Relaxed structures from a DFT study of Hf(NMe2)4 adsorbed on fluorinated wurtzite ZnO(10-10), with 11.9 F per nm²

They can include metastable forms and reference structures, such as a clean host or a free molecule. Learned potentials proposed many of the starting structures, and made any amorphous part.

A slab (C8F48H24HfN4O72Zn96), relaxed in r2SCAN+rVV10 with the first 108 atoms held:
253
Lattice="13.9097 0 0 -5.8234 14.46 0 0 0 37" pbc="T T F"
F 13.657 0.016 5
F 5.731 2.426 5
F 11.716 4.836 5
F 3.79 7.246 5
F 9.775 9.656 5
F 1.849 12.066 5
F 2.727 1.533 5.566
F 8.711 3.943 5.566
F 0.785 6.353 5.566
F 6.77 8.763 5.566
F -1.156 11.173 5.566
F 4.829 13.583 5.566
Zn 1.245 0.408 6.164
Zn 7.229 2.818 6.164
Zn -0.696 5.228 6.164
Zn 5.288 7.638 6.164
Zn -2.637 10.048 6.164
Zn 3.347 12.458 6.164
Zn 4.421 1.987 6.353
Zn 10.405 4.397 6.353
Zn 2.48 6.807 6.353
Zn 8.464 9.217 6.353
Zn 0.539 11.627 6.353
Zn 6.523 14.037 6.353
O 8.132 1.248 6.753
O 0.207 3.658 6.753
O 6.191 6.068 6.753
O -1.734 8.478 6.753
O 4.25 10.888 6.753
O -3.675 13.298 6.753
F 5.126 0.111 6.923
F 11.11 2.521 6.923
F 3.185 4.931 6.923
F 9.169 7.341 6.923
F 1.244 9.751 6.923
F 7.228 12.161 6.923
Zn 7.046 0.009 7.645
O 13.606 0.582 7.563
Zn -0.88 2.418 7.645
O 5.681 2.992 7.563
Zn 5.105 4.829 7.645
O 11.665 5.402 7.563
Zn -2.821 7.239 7.645
O 3.74 7.812 7.563
Zn 3.163 9.649 7.645
O 9.724 10.222 7.563
Zn -4.762 12.059 7.645
O 1.798 12.632 7.563
Zn 9.713 1.339 7.679
Zn 1.788 3.749 7.679
Zn 7.772 6.159 7.679
Zn -0.153 8.569 7.679
Zn 5.831 10.979 7.679
Zn -2.094 13.389 7.679
F 2.922 2.118 7.988
F 8.906 4.528 7.988
F 0.981 6.938 7.988
F 6.965 9.348 7.988
F -0.961 11.758 7.988
F 5.024 14.168 7.988
Zn 13.888 0.024 9.412
Zn 5.962 2.434 9.412
Zn 11.947 4.844 9.412
Zn 4.021 7.254 9.412
Zn 10.005 9.664 9.412
Zn 2.08 12.074 9.412
O 6.696 0.603 9.505
O 12.681 3.013 9.505
O 4.755 5.423 9.505
O 10.739 7.833 9.505
O 2.814 10.243 9.505
O 8.798 12.653 9.505
O 9.691 1.833 9.573
O 1.766 4.242 9.573
O 7.75 6.652 9.573
O -0.175 9.062 9.573
O 5.809 11.473 9.573
O -2.116 13.883 9.573
Zn 3 1.22 9.766
Zn 8.985 3.63 9.766
Zn 1.059 6.04 9.766
Zn 7.043 8.45 9.766
Zn -0.882 10.86 9.766
Zn 5.102 13.27 9.766
Zn 8.406 0.615 10.447
Zn 11.454 1.827 10.44
Zn 0.481 3.025 10.447
Zn 3.529 4.237 10.44
Zn 6.465 5.435 10.447
Zn 9.513 6.647 10.44
Zn -1.46 7.845 10.447
Zn 1.588 9.057 10.44
Zn 4.524 10.255 10.447
Zn 7.572 11.467 10.44
Zn -3.401 12.665 10.447
Zn -0.353 13.877 10.44
O 12.227 0.025 10.519
O 1.209 1.193 10.48
O 4.302 2.435 10.519
O 7.193 3.603 10.48
O 10.286 4.845 10.519
O -0.732 6.013 10.48
O 2.361 7.255 10.519
O 5.252 8.423 10.48
O 8.345 9.665 10.519
O -2.673 10.833 10.48
O 0.42 12.075 10.519
O 3.311 13.243 10.48
O 8.183 1.202 12.327
O 11.288 2.416 12.326
Zn 7.429 3.023 12.338
O 3.328 4.818 12.32
Zn -0.508 5.392 12.335
O 6.215 5.997 12.346
O 9.313 7.243 12.311
Zn 5.454 7.819 12.334
O -1.708 8.418 12.346
O 1.387 9.649 12.315
Zn -2.454 10.246 12.339
O 7.369 12.06 12.312
Zn 3.534 12.633 12.331
Zn 1.402 0.588 12.355
Zn 4.559 1.828 12.354
O 0.243 3.564 12.357
Zn 10.531 4.228 12.366
Zn 2.578 6.633 12.365
Zn 8.558 9.054 12.368
O 4.269 10.805 12.351
Zn 0.645 11.466 12.371
O -3.63 13.229 12.373
Zn 6.642 13.892 12.386
O -0.547 14.455 12.351
Zn 8.015 6.021 13.039
Zn 0.09 8.419 13.038
Zn 6.073 10.833 13.036
Zn 9.972 1.215 13.053
Zn 2.037 3.59 13.058
Zn -1.853 13.264 13.108
O 2.775 1.778 13.195
O 8.742 4.223 13.217
O 0.794 6.615 13.216
O 6.766 9.024 13.207
O -1.141 11.459 13.227
O 4.829 13.859 13.193
O 5.746 3.02 13.325
O 11.722 5.428 13.325
O 3.781 7.811 13.342
O 9.775 10.232 13.32
O 1.86 12.635 13.349
Zn 6.987 0.015 13.363
O 13.682 0.542 13.418
Zn 12.948 2.371 13.442
Zn 4.987 4.839 13.41
Zn 10.972 7.246 13.399
Zn 3.042 9.638 13.415
Zn 9.023 12.056 13.402
F 0.004 9.288 14.847
F 5.946 11.72 14.834
F 9.819 2.063 14.87
F 1.92 4.466 14.864
F 7.896 6.85 14.853
Zn 2.787 1.355 15.068
Zn 8.748 3.77 15.105
Zn 0.8 6.139 15.099
Zn 6.755 8.498 15.081
Zn -1.132 10.924 15.092
Zn 4.827 13.389 15.075
F -1.907 14.027 15.113
O 6.793 0.663 15.199
Zn 6.119 2.482 15.168
Zn -1.86 4.867 15.176
Zn 4.111 7.195 15.183
Zn -3.819 9.599 15.155
Zn 2.224 12.034 15.191
O 12.624 3.03 15.256
O 4.709 5.363 15.278
O 10.685 7.768 15.266
O 2.748 10.186 15.278
O 8.721 12.532 15.279
Zn -5.736 14.411 15.382
F 11.997 0.18 15.788
F 8.155 9.681 15.801
F 4.195 2.477 15.902
F 10.141 4.916 15.933
F 2.193 7.304 15.912
F 0.248 12.161 15.891
O 1.199 1.352 15.971
O -2.695 10.818 16.049
O 7.208 3.677 16.11
O -0.741 6.062 16.102
O 5.221 8.407 16.093
O 3.301 13.274 16.102
Zn -0.24 14.074 16.307
Zn 11.381 2.019 16.444
Zn 7.395 11.559 16.4
Zn 3.463 4.364 16.477
Zn 9.422 6.795 16.48
Zn 1.482 9.172 16.473
Zn 8.303 0.461 16.604
Zn 0.276 2.895 16.585
Zn -1.676 7.634 16.646
Zn 4.285 9.97 16.639
Zn -3.709 12.335 16.588
Zn 6.272 5.243 16.664
F 9.739 1.54 17.334
F 1.797 3.905 17.318
F 7.742 6.365 17.309
F -0.219 8.78 17.291
F 5.734 11.115 17.266
H 4.056 0.196 17.53
F 8.037 13.752 17.565
H 2.385 0.742 17.804
F 12.711 2.457 17.805
F 4.785 4.787 17.839
F 10.733 7.284 17.84
F 2.797 9.599 17.841
F 0.935 14.452 17.769
F 8.713 11.302 17.88
C 3.151 0.075 18.2
H -1.114 12.439 18.184
N -3.121 13.164 18.246
H 4.962 13.338 18.559
H -2.304 11.284 18.793
C -2.035 12.338 18.789
H 11.947 0.182 18.883
H 3.505 0.431 19.173
H 9.871 9.883 19.312
C 5.636 13.771 19.319
Hf 8.665 12.909 19.369
H -0.261 1.385 19.501
H 5.137 11.281 19.726
H -1.776 12.648 19.809
N 6.596 12.789 19.761
H 1.257 2.149 19.991
H 4.998 14.11 20.148
C 0.492 1.414 20.286
C 9.724 10.056 20.376
C 5.945 11.655 20.369
N 1.079 0.111 20.512
H 6.655 10.847 20.545
N 9.237 11.394 20.631
H 9.015 9.299 20.743
H -3.232 9.874 20.893
H 0.017 1.798 21.2
H 2.844 0.944 21.312
H 5.485 11.928 21.332
C 2.104 0.159 21.526
H -3.201 13.662 21.605
C 8.959 11.576 22.045
H 8.507 12.552 22.239
H 8.262 10.809 22.411
H 1.677 0.395 22.512
H -4.037 11.499 22.651

A slab (C8F48H24HfN4O72Zn96, net moment 0.2 μB), relaxed in r2SCAN+rVV10 with the first 108 atoms held:
253
Lattice="13.9097 0 0 -5.8234 14.46 0 0 0 37" pbc="T T F"
F 13.657 0.016 5
F 5.731 2.426 5
F 11.716 4.836 5
F 3.79 7.246 5
F 9.775 9.656 5
F 1.849 12.066 5
F 2.727 1.533 5.566
F 8.711 3.943 5.566
F 0.785 6.353 5.566
F 6.77 8.763 5.566
F -1.156 11.173 5.566
F 4.829 13.583 5.566
Zn 1.245 0.408 6.164
Zn 7.229 2.818 6.164
Zn -0.696 5.228 6.164
Zn 5.288 7.638 6.164
Zn -2.637 10.048 6.164
Zn 3.347 12.458 6.164
Zn 4.421 1.987 6.353
Zn 10.405 4.397 6.353
Zn 2.48 6.807 6.353
Zn 8.464 9.217 6.353
Zn 0.539 11.627 6.353
Zn 6.523 14.037 6.353
O 8.132 1.248 6.753
O 0.207 3.658 6.753
O 6.191 6.068 6.753
O -1.734 8.478 6.753
O 4.25 10.888 6.753
O -3.675 13.298 6.753
F 5.126 0.111 6.923
F 11.11 2.521 6.923
F 3.185 4.931 6.923
F 9.169 7.341 6.923
F 1.244 9.751 6.923
F 7.228 12.161 6.923
Zn 7.046 0.009 7.645
O 13.606 0.582 7.563
Zn -0.88 2.418 7.645
O 5.681 2.992 7.563
Zn 5.105 4.829 7.645
O 11.665 5.402 7.563
Zn -2.821 7.239 7.645
O 3.74 7.812 7.563
Zn 3.163 9.649 7.645
O 9.724 10.222 7.563
Zn -4.762 12.059 7.645
O 1.798 12.632 7.563
Zn 9.713 1.339 7.679
Zn 1.788 3.749 7.679
Zn 7.772 6.159 7.679
Zn -0.153 8.569 7.679
Zn 5.831 10.979 7.679
Zn -2.094 13.389 7.679
F 2.922 2.118 7.988
F 8.906 4.528 7.988
F 0.981 6.938 7.988
F 6.965 9.348 7.988
F -0.961 11.758 7.988
F 5.024 14.168 7.988
Zn 13.888 0.024 9.412
Zn 5.962 2.434 9.412
Zn 11.947 4.844 9.412
Zn 4.021 7.254 9.412
Zn 10.005 9.664 9.412
Zn 2.08 12.074 9.412
O 6.696 0.603 9.505
O 12.681 3.013 9.505
O 4.755 5.423 9.505
O 10.739 7.833 9.505
O 2.814 10.243 9.505
O 8.798 12.653 9.505
O 9.691 1.833 9.573
O 1.766 4.242 9.573
O 7.75 6.652 9.573
O -0.175 9.062 9.573
O 5.809 11.473 9.573
O -2.116 13.883 9.573
Zn 3 1.22 9.766
Zn 8.985 3.63 9.766
Zn 1.059 6.04 9.766
Zn 7.043 8.45 9.766
Zn -0.882 10.86 9.766
Zn 5.102 13.27 9.766
Zn 8.406 0.615 10.447
Zn 11.454 1.827 10.44
Zn 0.481 3.025 10.447
Zn 3.529 4.237 10.44
Zn 6.465 5.435 10.447
Zn 9.513 6.647 10.44
Zn -1.46 7.845 10.447
Zn 1.588 9.057 10.44
Zn 4.524 10.255 10.447
Zn 7.572 11.467 10.44
Zn -3.401 12.665 10.447
Zn -0.353 13.877 10.44
O 12.227 0.025 10.519
O 1.209 1.193 10.48
O 4.302 2.435 10.519
O 7.193 3.603 10.48
O 10.286 4.845 10.519
O -0.732 6.013 10.48
O 2.361 7.255 10.519
O 5.252 8.423 10.48
O 8.345 9.665 10.519
O -2.673 10.833 10.48
O 0.42 12.075 10.519
O 3.311 13.243 10.48
Zn 1.409 0.588 12.348
O 8.185 1.204 12.326
O 11.283 2.418 12.327
Zn 7.425 3.024 12.336
O 3.328 4.813 12.324
Zn -0.507 5.394 12.333
O 6.215 5.993 12.349
O 9.316 7.239 12.316
Zn 5.454 7.816 12.331
O 1.391 9.646 12.319
Zn -2.448 10.239 12.335
O 7.369 12.058 12.318
Zn 3.534 12.628 12.327
Zn 4.546 1.827 12.358
O 0.246 3.566 12.357
Zn 10.528 4.232 12.365
Zn 2.581 6.63 12.362
O -1.704 8.412 12.35
Zn 8.559 9.05 12.365
O 4.272 10.803 12.356
Zn 0.649 11.463 12.368
O -3.629 13.228 12.377
Zn 6.637 13.887 12.379
O -0.555 14.454 12.358
Zn 8.015 6.021 13.04
Zn 0.095 8.412 13.036
Zn 6.075 10.829 13.043
Zn 9.971 1.216 13.054
Zn 2.038 3.589 13.063
Zn -1.853 13.255 13.11
O 2.767 1.771 13.228
O 8.739 4.22 13.222
O 0.799 6.608 13.222
O 6.767 9.019 13.205
O -1.136 11.454 13.23
O 4.828 13.858 13.196
Zn 6.99 0.012 13.345
O 5.741 3.014 13.327
O 11.725 5.42 13.333
O 3.784 7.802 13.349
O 9.782 10.223 13.32
O 13.679 0.551 13.402
Zn 12.943 2.383 13.428
Zn 4.988 4.836 13.409
Zn 10.976 7.24 13.401
Zn 3.046 9.629 13.413
Zn 9.031 12.042 13.394
O 1.863 12.631 13.356
F 9.821 2.056 14.884
F 1.913 4.446 14.881
F 7.9 6.838 14.864
F 0.014 9.268 14.855
F 5.943 11.712 14.856
Zn 2.752 1.343 15.098
Zn 8.74 3.772 15.105
Zn 0.802 6.134 15.102
Zn 6.755 8.489 15.076
Zn -1.124 10.9 15.087
Zn 4.813 13.383 15.069
O 6.809 0.662 15.186
Zn 6.112 2.478 15.166
Zn -1.851 4.858 15.18
Zn 4.115 7.179 15.185
Zn -3.822 9.589 15.156
Zn 2.231 12.022 15.191
F -1.918 14.002 15.17
O 12.639 3.017 15.258
O 4.71 5.344 15.286
O 10.689 7.76 15.272
O 2.758 10.175 15.281
O 8.737 12.533 15.274
Zn -5.753 14.398 15.315
F 11.997 0.168 15.783
F 8.146 9.693 15.772
F 4.19 2.439 15.919
F 10.149 4.898 15.942
F 2.2 7.292 15.928
F 0.256 12.132 15.906
O 1.187 1.264 16.051
O 7.21 3.654 16.124
O -0.735 6.051 16.114
O 5.23 8.386 16.103
O -2.683 10.801 16.052
O 3.306 13.255 16.126
Zn -0.227 14.051 16.258
Zn 11.373 2.01 16.427
Zn 7.396 11.578 16.408
Zn 3.466 4.339 16.481
Zn 9.428 6.781 16.483
Zn 1.493 9.162 16.479
Zn 8.296 0.454 16.588
Zn 0.274 2.854 16.585
Zn -1.67 7.626 16.647
Zn 4.297 9.957 16.624
Zn -3.699 12.316 16.572
Zn 6.274 5.227 16.667
F 9.751 1.488 17.349
F 1.808 3.84 17.325
F 7.752 6.34 17.319
F -0.208 8.769 17.302
F 5.74 11.095 17.301
F 7.842 13.511 17.602
H 4.004 0.133 17.695
F 0.901 14.434 17.748
F 12.694 2.424 17.805
F 4.785 4.771 17.846
F 10.737 7.278 17.847
F 2.812 9.606 17.848
H 2.328 0.684 17.895
F 8.73 11.171 17.875
C 3.077 0.008 18.308
H -1.202 12.357 18.283
N -3.208 13.089 18.297
H 4.934 13.227 18.509
H -2.415 11.185 18.81
C -2.14 12.238 18.852
H 11.835 0.061 19.064
H -0.164 1.129 19.206
H 3.365 0.331 19.315
H 9.787 9.73 19.306
Hf 8.663 12.743 19.366
C 5.52 13.598 19.363
H 4.915 11.186 19.827
N 6.469 12.588 19.752
H -1.924 12.512 19.892
H 1.213 1.92 19.979
C 0.391 1.207 20.14
H 4.809 13.8 20.173
H 6.523 10.585 20.333
C 5.845 11.436 20.347
C 9.571 9.868 20.364
H 8.817 9.121 20.65
N 9.108 11.217 20.642
N -4.93 14.376 20.575
H -0.28 1.648 20.89
H -3.429 9.641 20.936
H 5.585 11.656 21.393
H 2.514 0.787 21.592
C 1.722 0.042 21.753
H -3.632 13.552 22.007
C 8.765 11.34 22.051
H 8.039 10.568 22.346
H 8.322 12.313 22.273
H 1.137 0.384 22.619
H -4.262 11.213 22.694

A slab (F48O72Zn96), relaxed in r2SCAN+rVV10 with the first 108 atoms held:
216
Lattice="13.9097 0 0 -5.8234 14.46 0 0 0 30" pbc="T T F"
F 13.657 0.016 5
F 5.731 2.426 5
F 11.716 4.836 5
F 3.79 7.246 5
F 9.775 9.656 5
F 1.849 12.066 5
F 2.727 1.533 5.566
F 8.711 3.943 5.566
F 0.785 6.353 5.566
F 6.77 8.763 5.566
F -1.156 11.173 5.566
F 4.829 13.583 5.566
Zn 1.245 0.408 6.164
Zn 7.229 2.818 6.164
Zn -0.696 5.228 6.164
Zn 5.288 7.638 6.164
Zn -2.637 10.048 6.164
Zn 3.347 12.458 6.164
Zn 4.421 1.987 6.353
Zn 10.405 4.397 6.353
Zn 2.48 6.807 6.353
Zn 8.464 9.217 6.353
Zn 0.539 11.627 6.353
Zn 6.523 14.037 6.353
O 8.132 1.248 6.753
O 0.207 3.658 6.753
O 6.191 6.068 6.753
O -1.734 8.478 6.753
O 4.25 10.888 6.753
O -3.675 13.298 6.753
F 5.126 0.111 6.923
F 11.11 2.521 6.923
F 3.185 4.931 6.923
F 9.169 7.341 6.923
F 1.244 9.751 6.923
F 7.228 12.161 6.923
Zn 7.046 0.009 7.645
O 13.606 0.582 7.563
Zn -0.88 2.418 7.645
O 5.681 2.992 7.563
Zn 5.105 4.829 7.645
O 11.665 5.402 7.563
Zn -2.821 7.239 7.645
O 3.74 7.812 7.563
Zn 3.163 9.649 7.645
O 9.724 10.222 7.563
Zn -4.762 12.059 7.645
O 1.798 12.632 7.563
Zn 9.713 1.339 7.679
Zn 1.788 3.749 7.679
Zn 7.772 6.159 7.679
Zn -0.153 8.569 7.679
Zn 5.831 10.979 7.679
Zn -2.094 13.389 7.679
F 2.922 2.118 7.988
F 8.906 4.528 7.988
F 0.981 6.938 7.988
F 6.965 9.348 7.988
F -0.961 11.758 7.988
F 5.024 14.168 7.988
Zn 13.888 0.024 9.412
Zn 5.962 2.434 9.412
Zn 11.947 4.844 9.412
Zn 4.021 7.254 9.412
Zn 10.005 9.664 9.412
Zn 2.08 12.074 9.412
O 6.696 0.603 9.505
O 12.681 3.013 9.505
O 4.755 5.423 9.505
O 10.739 7.833 9.505
O 2.814 10.243 9.505
O 8.798 12.653 9.505
O 9.691 1.833 9.573
O 1.766 4.242 9.573
O 7.75 6.652 9.573
O -0.175 9.062 9.573
O 5.809 11.473 9.573
O -2.116 13.883 9.573
Zn 3 1.22 9.766
Zn 8.985 3.63 9.766
Zn 1.059 6.04 9.766
Zn 7.043 8.45 9.766
Zn -0.882 10.86 9.766
Zn 5.102 13.27 9.766
Zn 8.406 0.615 10.447
Zn 11.454 1.827 10.44
Zn 0.481 3.025 10.447
Zn 3.529 4.237 10.44
Zn 6.465 5.435 10.447
Zn 9.513 6.647 10.44
Zn -1.46 7.845 10.447
Zn 1.588 9.057 10.44
Zn 4.524 10.255 10.447
Zn 7.572 11.467 10.44
Zn -3.401 12.665 10.447
Zn -0.353 13.877 10.44
O 12.227 0.025 10.519
O 1.209 1.193 10.48
O 4.302 2.435 10.519
O 7.193 3.603 10.48
O 10.286 4.845 10.519
O -0.732 6.013 10.48
O 2.361 7.255 10.519
O 5.252 8.423 10.48
O 8.345 9.665 10.519
O -2.673 10.833 10.48
O 0.42 12.075 10.519
O 3.311 13.243 10.48
O 5.279 0.012 12.308
Zn 1.427 0.599 12.347
O 8.16 1.181 12.343
O 11.263 2.422 12.308
Zn 7.412 3.009 12.347
O 0.235 3.591 12.343
O 3.338 4.832 12.308
Zn -0.514 5.419 12.347
O 6.219 6.001 12.343
O 9.322 7.242 12.308
Zn 5.471 7.829 12.347
O -1.706 8.411 12.343
O 1.397 9.652 12.308
Zn -2.455 10.239 12.347
O 4.278 10.821 12.343
O 7.381 12.062 12.308
Zn 3.529 12.649 12.347
O -3.647 13.231 12.343
Zn 4.528 1.826 12.375
Zn 10.512 4.236 12.375
Zn 2.587 6.646 12.375
Zn 8.571 9.056 12.375
Zn 0.646 11.466 12.375
Zn 6.63 13.876 12.375
Zn 0.091 8.437 13.05
Zn 6.075 10.847 13.05
Zn -1.85 13.257 13.05
Zn 9.957 1.207 13.05
Zn 2.032 3.617 13.05
Zn 8.016 6.027 13.05
O 2.738 1.812 13.21
O 8.722 4.222 13.21
O 0.797 6.633 13.21
O 6.781 9.042 13.21
O -1.144 11.453 13.21
O 4.84 13.862 13.21
O 13.659 0.597 13.335
O 5.734 3.007 13.335
O 11.718 5.417 13.335
O 3.793 7.827 13.335
O 9.777 10.238 13.335
O 1.851 12.648 13.335
Zn 6.933 0.013 13.422
Zn 12.917 2.423 13.422
Zn 4.992 4.833 13.422
Zn 10.976 7.243 13.422
Zn 3.051 9.653 13.422
Zn 9.035 12.063 13.422
F 9.875 2.099 14.83
F 1.95 4.509 14.83
F 7.934 6.92 14.83
F 0.009 9.329 14.83
F 5.993 11.739 14.83
F -1.932 14.149 14.83
Zn 2.761 1.33 15.106
Zn 8.744 3.74 15.106
Zn 0.819 6.15 15.106
Zn 6.803 8.56 15.106
Zn -1.122 10.97 15.106
Zn 4.862 13.38 15.106
Zn 0.099 0 15.19
Zn 6.083 2.41 15.191
Zn -1.842 4.82 15.19
Zn 4.142 7.23 15.19
Zn -3.784 9.64 15.19
Zn 2.2 12.05 15.19
O 6.653 0.572 15.271
O 12.637 2.982 15.27
O 4.711 5.392 15.27
O 10.696 7.803 15.27
O 2.77 10.213 15.27
O 8.754 12.623 15.27
F 12.079 0.098 15.883
F 4.154 2.507 15.883
F 10.138 4.918 15.883
F 2.212 7.328 15.883
F 8.197 9.738 15.883
F 0.271 12.148 15.883
O 1.195 1.245 16.061
O 7.179 3.655 16.061
O -0.746 6.065 16.06
O 5.238 8.476 16.06
O -2.688 10.886 16.061
O 3.297 13.295 16.061
Zn 11.38 1.97 16.472
Zn 3.454 4.38 16.472
Zn 9.438 6.79 16.471
Zn 1.513 9.2 16.471
Zn 7.497 11.61 16.472
Zn -0.428 14.02 16.472
Zn 8.209 0.395 16.66
Zn 0.283 2.805 16.66
Zn 6.268 5.215 16.661
Zn -1.658 7.625 16.66
Zn 4.326 10.036 16.66
Zn -3.599 12.446 16.66
F 9.687 1.521 17.259
F 1.762 3.931 17.259
F 7.745 6.342 17.258
F -0.18 8.752 17.259
F 5.804 11.162 17.259
F -2.121 13.572 17.259
F 12.7 2.39 17.823
F 4.775 4.8 17.823
F 10.759 7.211 17.822
F 2.833 9.621 17.823
F 8.818 12.031 17.823
F 0.892 14.44 17.823

The free adsorbate (C8H24HfN4), relaxed in r2SCAN+rVV10:
37
C8H24HfN4
Hf -0.007 -0.03 0.003
C 3.055 -0.583 0.662
N 1.932 -0.578 -0.246
C 2.308 -0.983 -1.586
H 3.501 -1.584 0.75
H 3.854 0.096 0.325
H 2.739 -0.264 1.656
H 3.078 -0.324 -2.014
H 1.443 -0.952 -2.26
H 2.704 -2.01 -1.608
C -0.099 2.201 2.171
N -0.184 0.791 1.858
C -0.491 -0.002 3.031
H 0.691 2.405 2.909
H 0.122 2.784 1.274
H -1.042 2.584 2.591
H -0.572 -1.061 2.772
H -1.443 0.302 3.493
H 0.288 0.095 3.802
C -1.689 1.442 -2.213
N -0.484 1.355 -1.419
C 0.465 2.392 -1.767
H -2.386 0.645 -1.947
H -1.475 1.351 -3.289
H -2.205 2.403 -2.068
H 1.384 2.29 -1.181
H 0.746 2.349 -2.83
H 0.061 3.398 -1.578
C -0.939 -3.035 -0.495
N -1.208 -1.661 -0.142
C -2.597 -1.443 0.206
H 0.116 -3.165 -0.743
H -1.177 -3.722 0.331
H -1.534 -3.357 -1.363
H -2.766 -0.399 0.5
H -3.273 -1.659 -0.635
H -2.913 -2.071 1.053
